Relaxed crystal structures

Ba2YO3F (P4/nmm), relaxed in r2SCAN:
{"group": "P4/nmm", "origin": 2, "cell": {"a": 4.367, "c": 13.663}, "sites": [["Ba", "2c", 0.25, 0.25, 0.1016], ["Ba", "2c", 0.25, 0.25, 0.38], ["Y", "2c", 0.25, 0.25, 0.7596], ["O", "2c", 0.25, 0.25, 0.919], ["O", "4f", 0.75, 0.25, 0.2642], ["F", "2c", 0.25, 0.25, 0.5746]]}

BaY2NiO5 (P4/mbm), no spin, relaxed in r2SCAN:
{"group": "P4/mbm", "cell": {"a": 6.488, "c": 5.614}, "sites": [["Ba", "2a", 0, 0, 0], ["Y", "4h", 0.1738, 0.6738, 0.5], ["Ni", "2d", 0, 0.5, 0], ["O", "2b", 0, 0, 0.5], ["O", "8k", 0.3644, 0.8644, 0.246]]}

BaY2NiO5 (P4/mbm), relaxed in r2SCAN:
{"group": "P4/mbm", "cell": {"a": 6.488, "c": 5.614}, "sites": [["Ba", "2a", 0, 0, 0], ["Y", "4h", 0.1738, 0.6738, 0.5], ["Ni", "2d", 0, 0.5, 0], ["O", "2b", 0, 0, 0.5], ["O", "8k", 0.3644, 0.8644, 0.246]]}

BaY2BeO5 (I4/mcm), relaxed in r2SCAN:
{"group": "I4/mcm", "cell": {"a": 6.494, "c": 10.564}, "sites": [["Ba", "4a", 0, 0, 0.25], ["Y", "8h", 0.1744, 0.6744, 0], ["Be", "4b", 0, 0.5, 0.25], ["O", "4c", 0, 0, 0], ["O", "16l", 0.3669, 0.8669, 0.139]]}
